Relaxed point defects in WN (Pm-3m)

Each is one defect in a periodic cell, named by the atoms that it adds and removes. Nearby atoms may have rearranged, and its site needn't be the most stable one. Unless it was free, the lattice is the bulk crystal's, which may come from another functional.

One interstitial H atom (HN24W24), relaxed in r2SCAN with the lattice free:
49
Lattice="8.2062 -0.0001 0 -0.0001 8.2062 0 8.2061 8.2061 8.2061" pbc="T T T"
N 2.066 0.009 0.006
N 6.169 0.011 0.008
N 0.013 2.063 0.006
N 4.12 2.063 0.006
W 6.17 2.062 0.008
N 2.066 4.116 0.006
N 6.169 4.114 0.008
N 0.015 6.166 0.008
W 2.067 6.166 0.008
N 4.118 6.166 0.008
W 6.17 6.166 0.002
H 2.065 2.064 2.06
W 4.14 2.063 2.06
W 8.199 2.063 2.06
W 2.067 4.137 2.06
N 4.12 4.116 2.06
W 6.17 4.115 2.06
N 8.219 4.116 2.06
W 4.119 6.166 2.06
W 8.22 6.166 2.06
W 2.067 8.195 2.06
N 4.12 8.215 2.06
W 6.17 8.217 2.06
N 8.219 8.215 2.06
N 6.169 4.114 4.111
N 10.273 4.116 4.113
N 4.118 6.166 4.111
W 6.17 6.166 4.118
N 8.222 6.166 4.111
W 10.273 6.166 4.112
N 6.169 8.217 4.111
N 10.272 8.215 4.113
N 4.12 10.269 4.113
W 6.17 10.269 4.112
N 8.219 10.269 4.113
W 10.273 10.269 4.134
W 8.214 6.166 6.163
W 12.33 6.166 6.163
W 6.17 8.211 6.163
N 8.221 8.217 6.163
W 10.273 8.217 6.163
N 12.324 8.217 6.163
W 8.22 10.269 6.163
W 12.325 10.269 6.163
W 6.17 12.327 6.163
N 8.221 12.32 6.163
W 10.273 12.322 6.163
N 12.324 12.32 6.163
W 10.273 10.269 8.192
